Relaxed structures: amorphous SiO2/HfO2 with an oxide layer of 50% Sc and 50% Ti

Each slab has the added oxide between SiO2 below and HfO2 above. Learned potentials melted, quenched and relaxed it. DFT then relaxed only its middle, for up to 12 steps.

A slab (Hf24O110Sc4Si24Ti4), relaxed in r2SCAN:
166
Lattice="10.5 0 0 0 10.5 0 0 0 29" pbc="T T F"
O 3.56 4.599 5.292
O 1.228 3.155 5.495
O 6.222 5.467 5.546
O 5.62 2.829 5.618
O 1.014 5.761 5.645
O 0.452 0.403 5.889
Si 5.069 4.354 5.939
Si 2.032 4.522 5.944
O 6.392 0.08 6.003
O 8.871 6.285 5.96
O 6.923 8.059 6.067
O 0.21 8.219 6.15
Si 7.275 6.494 6.301
Si 10.4 6.647 6.446
Si 0.953 1.858 6.456
Si 6.131 1.59 6.57
Si 10.399 9.663 6.822
Si 7.186 9.444 6.882
O 8.786 9.761 6.993
O 2.431 1.623 7.065
O 7.603 1.926 7.13
O 10.278 2.245 7.51
O 4.848 4.446 7.545
O 2.263 4.556 7.556
O 5.017 1.381 7.724
O 8.531 4.134 7.885
O 7.056 6.276 7.893
Si 8.781 2.547 8.017
O 0.083 6.417 8.056
Si 3.51 1.493 8.258
O 0.661 9.747 8.268
O 6.623 9.384 8.417
Si 3.548 4.322 8.515
Si 7.683 5.137 8.824
O 3.064 0.186 9.067
O 3.448 2.837 9.162
O 8.594 2.08 9.532
Si 10.338 5.767 9.54
Si 1.671 9.964 9.475
O 3.549 5.415 9.679
O 0.173 4.184 9.818
O 8.73 5.906 9.792
O 6.587 4.562 9.872
O 2.221 8.567 10.1
Si 6.405 9.453 10.052
O 4.885 8.896 10.222
O 0.82 0.44 10.413
O 6.599 0.555 10.381
Si 7.812 1.518 10.813
O 0.611 6.266 10.88
Si 3.562 8.483 11.02
Si 3.64 5.454 11.274
O 7.273 8.806 11.253
Si 6.497 4.204 11.438
O 7.06 2.714 11.617
O 9.006 0.859 11.727
Si 0.16 1.074 11.735
Ti 0.623 4.484 11.654
O 3.763 6.996 11.682
O 4.88 4.443 11.764
O 0.554 2.614 11.897
O 2.514 4.635 12.117
O 3.306 9.53 12.212
O 7.146 5.041 12.658
O 0.884 0.185 12.904
O 10.143 4.827 13.182
Sc 7.331 9.445 13.162
Si 2.466 10.428 13.222
O 3.145 1.412 13.36
Sc 3.688 3.312 13.352
O 6.268 0.629 13.602
Si 6.807 4.677 14.22
O 5.824 8.549 14.162
O 8.942 10.154 14.248
O 5.857 3.307 14.304
O 9.689 2.599 14.553
Si 9.765 4.237 14.638
O 2.546 9.838 14.713
O 5.926 5.831 14.896
Ti 5.978 1.504 15.046
O 2.87 3.401 14.997
O 8.194 4.603 15.042
Ti 9.369 0.971 15.294
Sc 2.492 1.576 15.48
Ti 5.907 7.528 15.549
O 7.893 7.845 15.621
O 0.259 8.018 15.703
O 0.243 4.851 15.777
O 4.413 0.981 15.937
O 0.599 0.775 15.982
O 7.534 1.129 15.998
Sc 2.243 8.324 15.955
O 4.059 7.253 16.189
Si 9.296 8.168 16.324
O 9.232 9.55 17.298
O 2.46 4.573 17.614
Hf 0.574 5.472 17.639
O 9.325 7.037 17.62
O 2.394 9.677 17.554
O 2.389 1.745 17.692
O 5.8 4.63 17.707
O 2.026 7.051 17.686
O 6.119 7.129 17.654
O 5.866 9.784 17.661
O 9.366 1.605 17.822
O 9.172 4.491 17.79
Hf 4.064 5.822 17.812
O 5.863 1.795 17.911
Hf 0.663 0.533 17.996
Hf 4.191 0.488 18.021
Hf 7.525 0.532 18.047
Hf 7.551 5.624 18.134
Hf 2.389 3.186 19.221
Hf 2.285 8.321 19.239
Hf 5.871 8.412 19.205
Hf 9.322 3.089 19.264
Hf 5.762 3.219 19.302
O 0.606 4.208 19.28
Hf 9.381 8.295 19.311
O 0.533 9.503 19.34
O 4.08 9.482 19.442
O 7.67 9.484 19.43
O 4.062 4.309 19.503
O 4.077 6.977 19.509
O 7.523 4.247 19.606
O 0.64 1.734 19.688
O 4.049 1.736 19.694
O 7.632 1.719 19.724
O 7.649 6.937 19.715
O 0.518 6.982 19.734
O 2.332 2.868 21.369
O 5.834 2.872 21.366
O 9.325 2.874 21.371
O 2.347 8.117 21.362
O 5.841 8.121 21.362
O 9.333 8.122 21.369
O 2.336 0.342 21.558
O 5.84 0.345 21.557
O 9.338 0.344 21.561
O 2.34 5.59 21.562
O 5.84 5.592 21.565
O 9.34 5.596 21.572
Hf 4.088 1.459 21.847
Hf 7.588 1.464 21.85
Hf 4.091 6.708 21.849
Hf 0.587 1.458 21.852
Hf 0.592 6.705 21.852
Hf 7.588 6.711 21.855
Hf 2.342 9.37 22.947
Hf 5.841 9.373 22.947
Hf 2.338 4.122 22.955
Hf 5.837 4.122 22.955
Hf 9.335 4.123 22.959
Hf 9.339 9.375 22.952
O 0.582 2.826 23.325
O 4.087 2.828 23.322
O 7.581 2.83 23.327
O 0.597 8.076 23.319
O 4.095 8.079 23.32
O 7.585 8.081 23.327
O 0.59 0.017 23.378
O 4.089 0.021 23.372
O 7.591 0.024 23.375
O 0.592 5.268 23.384
O 4.086 5.271 23.38
O 7.586 5.273 23.384

A slab (Hf24O110Sc4Si24Ti4), relaxed in r2SCAN:
166
Lattice="10.5 0 0 0 10.5 0 0 0 29" pbc="T T F"
O 8.038 7.598 5.386
O 9.515 9.741 5.409
O 1.297 8.131 5.471
O 1.598 0.231 5.636
O 1.614 5.299 5.589
O 8.597 4.931 5.771
O 2.584 2.646 5.885
O 6.602 9.758 5.865
Si 8.099 9.102 6.016
Si 0.568 9.525 5.969
O 4.185 0.449 6.347
Si 8.619 6.443 6.35
Si 1.216 6.733 6.312
O 0.085 3.268 6.383
Si 1.607 3.85 6.393
Si 2.69 1.112 6.468
Si 9.147 3.828 6.847
O 10.165 6.702 6.752
O 7.977 2.748 7.013
Si 5.559 10.349 7.005
O 2.138 6.81 7.647
O 8.351 9.051 7.628
O 0.426 9.484 7.595
O 7.773 6.522 7.723
O 6.371 1.012 7.752
O 2.039 4.202 7.912
O 2.243 1.185 8.038
O 9.152 0.88 8.213
Si 7.746 1.691 8.209
O 5.19 9.317 8.236
O 9.245 4.48 8.355
Si 9.56 9.828 8.383
Si 2.451 5.575 8.66
Si 8.066 5.465 8.903
O 4.051 5.562 8.905
O 6.657 4.666 8.982
O 4.332 2.932 9.075
Si 3.18 1.733 9.349
Si 5.075 4.37 9.479
O 7.576 2.281 9.684
Si 5.153 9.819 9.79
O 3.979 0.425 9.883
O 1.347 5.735 9.894
O 9.616 9.31 9.891
O 8.952 6.198 10.056
O 6.481 0.031 10.453
O 2.195 2.172 10.56
O 4.922 8.461 10.633
Si 10.449 5.935 10.748
Si 7.297 1.343 10.953
O 5.109 4.422 11.093
Si 9.562 8.724 11.383
O 0.117 7.446 11.468
O 8.681 0.868 11.635
O 10.206 4.929 11.941
O 6.547 2.284 12.001
O 8.16 8.655 12.126
Si 1.987 2.196 12.188
Ti 4.44 7.914 12.285
O 0.066 9.681 12.335
Si 5.692 4.983 12.495
O 7.219 5.372 12.519
O 2.794 8.587 12.512
O 0.447 1.784 12.582
Si 9.868 0.635 12.712
O 2.167 3.719 12.684
O 4.73 6.209 12.897
O 2.959 1.169 12.961
O 5.161 9.116 13.424
Sc 8.961 5.253 13.463
Si 6.74 2.44 13.611
Hf 1.104 7.897 13.582
O 5.481 3.712 13.743
Sc 7.192 9.602 13.667
O 1.954 6.158 13.798
Sc 3.365 10.069 13.943
O 8.105 3.217 14.011
Si 1.826 4.557 14.038
O 9.118 0.321 14.112
O 6.444 0.994 14.213
O 9.811 7.138 14.151
O 0.34 4.291 14.656
O 1.92 9.124 14.877
O 3.078 4.09 15.024
O 7.509 8.392 15.125
Si 4.655 3.908 15.292
O 8.478 5.508 15.597
Sc 9.263 3.494 15.732
Ti 8.842 7.38 15.782
O 0.189 1.755 15.918
Ti 9.411 0.471 16.008
O 5.312 5.2 15.964
O 5.1 2.589 16.098
O 9.93 9.062 16.144
O 8.176 1.824 16.413
Hf 6.338 1.73 17.51
O 10.127 6.954 17.452
O 2.146 0.203 17.626
O 10.068 3.816 17.588
Hf 6.25 5.671 17.638
O 7.556 7.305 17.574
O 5.056 10.475 17.587
O 2.119 3.722 17.74
O 7.125 3.769 17.747
O 2.12 7.17 17.672
O 5.063 7.479 17.694
Hf 0.829 8.906 17.732
O 7.492 10.348 17.655
O 10.199 0.265 17.804
Hf 0.876 1.976 17.951
Hf 0.895 5.435 18.08
Ti 6.08 8.984 18.207
O 4.695 2.11 18.883
O 4.66 5.295 18.884
Hf 3.558 0.216 19.062
Hf 3.554 7.262 19.107
Hf 8.757 0.17 19.216
Hf 3.504 3.669 19.205
Hf 8.649 3.696 19.154
Hf 8.82 7.144 19.173
O 9.973 8.843 19.266
O 9.925 2.046 19.397
O 7.397 1.848 19.495
O 9.971 5.422 19.505
O 2.217 8.947 19.534
O 2.207 1.91 19.621
O 7.408 5.53 19.576
O 4.743 9.016 19.554
O 2.207 5.496 19.653
O 7.405 8.894 19.664
O 3.317 0.195 21.272
O 8.567 0.194 21.277
O 3.315 3.695 21.274
O 8.567 3.694 21.278
O 3.317 7.194 21.271
O 8.569 7.193 21.277
O 0.788 0.194 21.465
O 6.039 0.195 21.469
O 0.787 3.695 21.469
O 6.037 3.692 21.468
O 0.788 7.195 21.468
O 6.041 7.193 21.468
Hf 1.903 1.946 21.756
Hf 7.155 1.945 21.761
Hf 1.902 5.446 21.755
Hf 7.154 5.442 21.759
Hf 1.904 8.944 21.753
Hf 7.155 8.944 21.758
Hf 4.567 0.193 22.858
Hf 9.82 0.193 22.86
Hf 4.566 3.692 22.859
Hf 9.817 3.694 22.863
Hf 4.567 7.193 22.856
Hf 9.818 7.194 22.861
O 3.272 1.946 23.231
O 8.524 1.946 23.236
O 3.271 5.449 23.23
O 8.522 5.446 23.235
O 3.273 8.947 23.228
O 8.523 8.947 23.234
O 0.465 1.942 23.282
O 5.714 1.943 23.286
O 0.464 5.445 23.284
O 5.712 5.442 23.281
O 0.466 8.944 23.281
O 5.714 8.943 23.281

A slab (Hf24O110Sc4Si24Ti4), relaxed in r2SCAN:
166
Lattice="10.5 0 0 0 10.5 0 0 0 29" pbc="T T F"
O 3.55 8.438 5.338
O 6.117 7.909 5.4
O 0.806 8.001 5.533
O 8.722 7.001 5.571
O 2.307 5.9 5.779
O 5.354 0.035 5.997
O 6.654 5.325 6.04
Si 2.321 7.546 5.96
Si 4.986 8.916 6.025
Si 7.18 6.887 6.13
O 6.625 2.439 6.402
Si 10.06 7.42 6.437
Si 6.469 0.862 6.922
O 7.717 10.283 6.866
O 0.992 3.598 6.973
Si 6.401 3.985 6.983
Si 1.484 5.181 7.028
O 0.138 6.085 7.197
O 9.618 8.591 7.489
O 4.889 4.062 7.553
O 7.299 7.582 7.616
O 2.421 7.739 7.575
O 4.834 8.659 7.631
Si 8.091 9.01 7.853
O 7.447 4.266 8.182
Si 1.266 2.675 8.308
O 2.571 5.163 8.254
O 0.709 1.144 8.421
Si 3.432 8.661 8.425
O 2.777 10.134 8.418
O 6.251 1.048 8.547
O 2.889 2.609 8.499
Si 3.678 4.028 8.619
Si 1.516 0.068 9.335
O 8.009 9.638 9.31
O 0.659 3.503 9.595
Si 7.278 5.132 9.609
O 0.603 9.279 9.721
Si 6.697 0.007 9.792
O 6.325 6.515 9.821
O 3.354 7.842 9.824
O 8.76 5.587 10.031
O 5.616 9.284 9.982
O 4.207 4.303 10.086
O 2.061 0.646 10.749
O 6.733 4.064 10.665
Si 6.032 7.851 10.704
Si 0.61 3.414 11.208
Si 5.237 3.747 11.222
Si 0.348 8.67 11.197
O 7.289 0.368 11.312
O 5.18 2.126 11.34
O 10.301 7.173 11.312
Si 3.165 7.525 11.386
Si 9.377 5.86 11.501
O 7.306 8.255 11.633
O 10.486 1.963 11.665
O 4.795 7.602 11.79
O 2.093 3.018 11.93
O 10.426 4.683 11.872
O 1.876 8.545 11.875
O 9.699 9.582 11.905
Si 1.503 1.434 12.058
O 2.596 6.22 12.154
Si 8.083 9.621 12.156
O 4.913 4.486 12.584
O 8.25 5.946 12.631
Ti 5.592 1.273 12.937
O 5.037 10.127 12.906
O 1.692 0.636 13.407
Ti 1.947 7.148 13.738
O 7.771 9.63 13.714
Sc 3.379 4.037 13.789
Sc 5.434 8.428 13.816
O 7.042 1.63 14.116
O 4.541 2.269 14.084
O 3.477 7.956 14.088
Si 7.987 5.942 14.268
O 1.653 3.421 14.65
O 7.457 4.468 14.684
O 6.802 7.046 14.659
O 1.054 8.597 14.753
O 9.385 6.424 14.91
Ti 1.334 10.343 15.037
O 2.096 6.014 15.067
O 9.845 0.601 15.182
Hf 6.11 3.157 15.276
O 4.527 4.458 15.402
Hf 7.663 0.124 15.521
O 5.832 9.424 15.583
O 3.032 10.172 15.718
Ti 1.215 3.98 16.251
O 4.545 7.019 16.319
Sc 2.668 7.836 16.315
O 6.181 1.296 16.502
Si 10.063 1.213 16.704
Hf 6.404 7.653 16.73
Sc 9.703 7.065 16.751
O 10.489 2.75 16.852
O 8.082 8.956 16.89
Hf 4.616 0.009 17.023
O 0.904 0.317 17.041
O 0.52 5.467 17.131
O 6.142 3.796 17.232
O 7.816 6.306 17.206
O 8.61 0.928 17.347
O 2.728 3.671 17.311
Hf 4.42 5.032 17.347
O 0.935 8.006 17.425
O 3.224 9.154 17.99
O 3.038 6.418 18.161
O 5.637 9.128 18.174
O 4.351 1.477 18.409
O 5.598 6.476 18.533
Hf 1.237 9.686 18.807
Hf 6.105 2.701 18.919
O 9.666 6.596 18.947
Hf 7.951 9.813 18.95
Hf 1.084 6.164 18.976
O 9.851 9.666 19.053
Hf 2.833 2.732 19.197
O 4.495 3.916 19.215
Hf 7.754 6.125 19.221
Hf 4.128 7.804 19.171
O 1.842 0.976 19.634
O 6.996 0.963 19.628
O 7.176 4.269 19.7
O 1.655 4.366 19.704
O 7.307 8.019 19.728
O 1.943 7.934 19.784
O 3.213 9.668 21.349
O 3.21 2.678 21.355
O 8.459 2.675 21.353
O 3.211 6.167 21.353
O 8.459 6.172 21.353
O 8.465 9.67 21.353
O 0.68 2.671 21.544
O 5.93 2.672 21.547
O 0.681 6.169 21.544
O 5.931 6.17 21.549
O 5.936 9.669 21.541
O 0.685 9.671 21.551
Hf 1.797 0.922 21.834
Hf 7.048 0.922 21.829
Hf 1.8 4.421 21.836
Hf 7.049 4.421 21.835
Hf 1.8 7.919 21.831
Hf 7.051 7.92 21.835
Hf 4.462 2.67 22.94
Hf 9.711 2.671 22.938
Hf 4.462 6.168 22.941
Hf 9.713 6.17 22.939
Hf 4.465 9.668 22.933
Hf 9.712 9.669 22.94
O 3.165 0.923 23.305
O 8.413 0.924 23.306
O 3.166 4.428 23.314
O 8.417 4.428 23.311
O 3.169 7.921 23.303
O 8.419 7.922 23.31
O 0.356 0.922 23.363
O 5.607 0.917 23.354
O 0.36 4.418 23.361
O 5.611 4.417 23.365
O 0.362 7.918 23.361
O 5.612 7.922 23.362

A slab (Hf24O110Sc4Si24Ti4), relaxed in r2SCAN:
166
Lattice="10.5 0 0 0 10.5 0 0 0 29" pbc="T T F"
O 10.174 3.996 5.352
O 0.719 6.55 5.42
O 10.313 9.225 5.513
O 9.475 1.37 5.744
O 7.575 3.194 5.654
O 2.319 4.42 5.731
O 6.128 1.006 5.83
O 4.923 3.544 6.005
Si 0.816 5 5.985
Si 9.132 2.937 6.061
Si 0.765 8.012 6.124
O 2.261 8.677 6.184
Si 6.217 2.586 6.331
O 4.152 6.164 6.273
Si 10.264 0.127 6.397
O 5.412 8.695 6.407
Si 3.755 4.588 6.504
O 3.888 0.28 6.584
O 1.303 0.606 6.613
Si 5.433 10.312 6.725
Si 2.505 10.096 6.986
Si 4.936 7.294 7.149
O 0.504 5.069 7.583
O 6.242 6.45 7.597
O 9.269 3.171 7.665
O 0.287 7.834 7.668
O 9.679 10.195 7.86
O 6.409 2.52 7.957
O 8.171 8.088 8.018
O 3.454 4.271 8.067
O 6.099 10.469 8.207
Si 9.75 4.507 8.45
Si 9.619 8.668 8.418
O 4.032 7.667 8.454
O 8.523 5.543 8.576
Si 7.463 6.754 8.589
O 2.544 9.824 8.578
Si 6.594 1.3 9.018
O 8.173 1.234 9.407
Si 3.488 8.869 9.507
Si 3.346 4.24 9.643
O 10.328 4.141 9.908
O 2.344 3 9.985
O 6.674 6.66 10.042
O 9.675 8.488 9.997
O 4.899 4.42 10.108
O 2.533 5.485 10.287
O 5.813 1.442 10.413
O 4.394 9.839 10.458
O 2.737 8.011 10.646
O 0.092 1.724 10.658
Si 0.886 3.177 10.709
Si 9.034 1.328 10.758
Si 5.816 5.54 10.876
Si 4.86 0.587 11.442
Si 2.967 6.579 11.366
Si 9.654 8.982 11.528
O 6.883 4.615 11.639
O 8.826 10.415 11.58
O 4.595 6.323 11.728
O 8.256 2.328 11.768
O 0.658 9.179 11.939
O 3.815 1.599 12.097
O 1.146 3.745 12.194
Si 7.923 3.775 12.51
O 8.902 7.953 12.498
O 5.719 0.034 12.755
O 2.188 6.69 12.75
O 9.277 4.509 12.907
O 6.671 6.787 13.235
Hf 1.877 8.645 13.369
Sc 7.542 0.858 13.485
O 2.04 0.15 13.568
Si 7.867 7.721 13.724
O 7.183 3.07 13.77
O 3.892 8.466 13.836
Sc 3.125 1.752 13.943
Ti 0.324 3.914 13.877
Sc 4.83 6.585 13.987
O 9.287 0.885 14.281
O 1.029 2.324 14.251
O 7.347 9.2 14.286
Ti 0.482 0.532 14.633
O 3.881 4.953 14.557
O 0.557 8.97 14.797
Hf 5.276 9.589 14.762
O 8.578 7.105 15.088
O 1.326 4.839 15.22
O 6.743 1.245 15.342
O 3.963 0.472 15.385
O 9.298 3.957 15.426
Ti 7.66 3.099 15.635
O 5.611 7.588 15.562
Si 2.893 4.424 15.707
O 3.039 2.801 15.818
Sc 9.78 5.832 16.227
O 6.399 4.151 16.307
O 0.968 0.569 16.354
Hf 7.281 7.946 16.665
O 6.058 9.688 16.728
O 0.63 7.042 16.879
Hf 0.528 8.969 16.898
Ti 6.458 0.877 17.229
Hf 2.986 1.058 17.237
O 3.45 4.981 17.168
O 8.93 9.17 17.183
O 8.005 2.178 17.287
O 2.56 9.422 17.367
O 8.21 6.141 17.49
O 4.97 1.921 17.669
Hf 5.361 3.992 18.013
O 1.696 2.269 18.204
O 5.431 5.917 18.65
O 6.974 8.101 18.677
O 7.153 0.462 18.91
O 0.422 9.235 18.941
O 1.425 5.017 19.111
Hf 3.217 5.784 19.087
O 6.977 3.956 19.214
Hf 8.689 9.354 19.217
Hf 8.231 2.294 19.292
Hf 7.405 6.204 19.297
O 3.354 0.471 19.359
Hf 2.401 9.288 19.366
Hf 1.268 3.216 19.74
O 9.71 3.615 19.726
O 3.913 4.034 19.762
O 3.516 7.655 19.759
O 9.432 0.711 19.88
O 9.041 7.472 19.896
O 2.676 2.35 21.442
O 7.927 2.352 21.447
O 2.668 5.836 21.445
O 7.918 5.836 21.447
O 2.675 9.34 21.444
O 7.927 9.34 21.445
O 5.201 2.345 21.64
O 10.45 2.342 21.637
O 5.194 5.844 21.646
O 10.444 5.838 21.641
O 5.197 9.341 21.641
O 10.451 9.337 21.634
Hf 4.086 0.595 21.929
Hf 9.337 0.589 21.927
Hf 4.08 4.093 21.932
Hf 9.327 4.089 21.933
Hf 4.08 7.591 21.932
Hf 9.332 7.587 21.93
Hf 1.418 2.341 23.025
Hf 6.669 2.344 23.029
Hf 1.413 5.837 23.029
Hf 6.664 5.842 23.033
Hf 1.417 9.337 23.025
Hf 6.667 9.341 23.027
O 2.708 0.593 23.393
O 7.96 0.594 23.394
O 2.704 4.09 23.403
O 7.954 4.093 23.408
O 2.705 7.589 23.4
O 7.957 7.59 23.398
O 0.27 0.587 23.452
O 5.52 0.593 23.455
O 0.263 4.088 23.459
O 5.513 4.093 23.461
O 0.266 7.59 23.457
O 5.516 7.596 23.462

A slab (Hf24O110Sc4Si24Ti4), relaxed in r2SCAN:
166
Lattice="10.5 0 0 0 10.5 0 0 0 29" pbc="T T F"
O 3.506 0.895 5.26
O 6.03 0.002 5.387
O 0.724 1.404 5.41
O 8.492 1.073 5.488
O 3.828 8.836 5.699
Si 4.524 10.298 5.923
Si 2.151 1.126 6.143
Si 7.138 0.727 6.332
Si 9.848 1.529 6.267
O 7.426 4.479 6.316
O 1.508 7.546 6.26
O 4.62 3.964 6.372
O 1.972 4.996 6.469
O 9.909 5.659 6.55
O 9.697 3.078 6.674
Si 2.565 8.672 6.743
O 6.497 2.115 6.903
Si 0.924 6.165 6.934
O 1.912 10.171 6.864
O 2.488 2.455 7.038
Si 6.124 3.7 6.975
Si 3.104 3.962 7.039
Si 8.919 4.444 7.022
O 7.571 10.186 7.516
O 4.598 0.019 7.561
O 9.974 0.565 7.58
O 3.237 8.404 8.217
Si 8.942 10.105 8.398
O 6.092 4.233 8.518
O 3.309 4.565 8.504
O 0.801 6.593 8.503
O 8.658 4.427 8.64
O 9.435 8.549 8.633
Si 4.135 9.627 8.846
Si 4.839 5.099 9.228
O 6.04 6.301 9.298
Si 10.081 7.288 9.426
Si 7.554 5.447 9.495
O 3.062 0.052 9.671
O 8.81 0.248 9.839
O 8.675 6.578 9.778
O 5.187 9.118 9.972
O 3.447 2.45 10.592
O 4.453 4.892 10.756
O 7.359 4.662 10.896
O 0.258 7.566 10.884
Si 3.176 0.914 11.03
Si 8.17 0.606 11.247
O 7.682 2.133 11.168
O 9.9 3.76 11.204
Si 5.457 9.601 11.523
Si 8.317 3.559 11.557
Si 3.662 3.734 11.554
O 6.97 10.102 11.575
O 4.46 0.33 11.844
O 1.923 0.861 12.047
O 2.229 4.32 12.013
O 9.248 0.427 12.423
Si 0.211 7.538 12.506
Ti 0.514 4.252 12.569
O 5.268 8.522 12.72
O 4.606 3.255 12.775
O 1.579 8.277 13.023
O 8.321 3.737 13.149
O 0.135 6.023 13.145
O 9.481 8.389 13.131
Si 9.234 9.906 13.707
O 0.529 2.962 13.785
Hf 1.432 1.168 13.907
Si 5.151 8.38 14.339
Si 2.167 8.427 14.521
O 7.855 9.931 14.524
Ti 4.656 3.271 14.576
O 3.646 7.713 14.644
O 10.476 10.457 14.564
Si 7.955 3.626 14.701
O 3.029 2.013 14.827
O 6.459 4.23 14.944
O 2.437 9.967 14.946
O 6.08 7.276 14.997
O 3.916 4.75 15.093
O 5.233 9.775 15.193
O 8.15 2.164 15.303
O 8.846 4.829 15.404
O 1.368 7.368 15.489
O 5.424 1.927 15.688
Hf 7.023 0.601 15.889
Sc 7.143 6.05 15.978
Sc 3.863 0.637 16.086
Hf 10.327 6.054 16.134
Sc 3.025 6.044 16.166
O 8.752 7.322 16.331
O 1.447 4.808 16.452
O 8.138 10.496 17.477
O 5.691 0.14 17.583
O 3.415 2.198 17.696
O 6.639 5.191 17.759
O 0.262 7.367 17.847
O 3.35 7.463 17.764
O 10.428 2.428 17.947
O 3.566 4.796 17.876
O 9.864 4.951 17.857
O 3.183 9.957 17.867
O 7.183 2.559 17.973
Hf 1.8 3.438 18.033
O 6.831 7.956 17.988
Hf 8.878 8.635 17.967
O 0.203 9.805 17.99
Sc 5.285 3.494 18.231
Hf 5.017 8.765 18.215
Ti 8.796 3.329 18.483
Ti 1.699 8.675 18.463
Hf 7.005 0.805 19.252
Hf 10.479 0.806 19.383
Hf 3.514 0.89 19.401
Hf 3.463 6.066 19.45
Hf 10.418 6.076 19.45
Hf 6.86 6.254 19.43
O 8.729 7.195 19.495
O 1.745 1.908 19.578
O 5.24 1.967 19.596
O 8.767 1.939 19.749
O 1.629 4.655 19.69
O 5.084 7.266 19.669
O 1.74 7.26 19.753
O 8.658 9.884 19.829
O 8.6 4.612 19.886
O 5.192 4.723 19.885
O 1.728 9.875 19.912
O 5.152 9.89 19.877
O 3.428 0.543 21.527
O 6.932 0.544 21.529
O 10.433 0.545 21.523
O 3.42 5.795 21.52
O 6.924 5.794 21.515
O 10.435 5.794 21.519
O 3.431 3.267 21.72
O 6.936 3.269 21.717
O 10.434 3.268 21.722
O 3.427 8.519 21.721
O 6.929 8.518 21.712
O 10.428 8.519 21.715
Hf 1.682 4.385 22.008
Hf 5.181 4.384 22.001
Hf 8.685 4.383 22.004
Hf 1.677 9.636 22.008
Hf 5.179 9.636 22.011
Hf 8.68 9.636 22.007
Hf 3.433 1.798 23.111
Hf 6.934 1.801 23.111
Hf 10.434 1.797 23.111
Hf 3.425 7.046 23.105
Hf 6.927 7.048 23.1
Hf 10.428 7.05 23.105
O 1.68 0.505 23.483
O 5.182 0.506 23.484
O 8.687 0.505 23.481
O 1.684 2.947 23.538
O 5.185 2.948 23.531
O 8.683 2.948 23.538
O 1.678 5.756 23.482
O 5.175 5.755 23.47
O 8.678 5.758 23.471
O 1.674 8.198 23.535
O 5.179 8.195 23.533
O 8.675 8.198 23.532
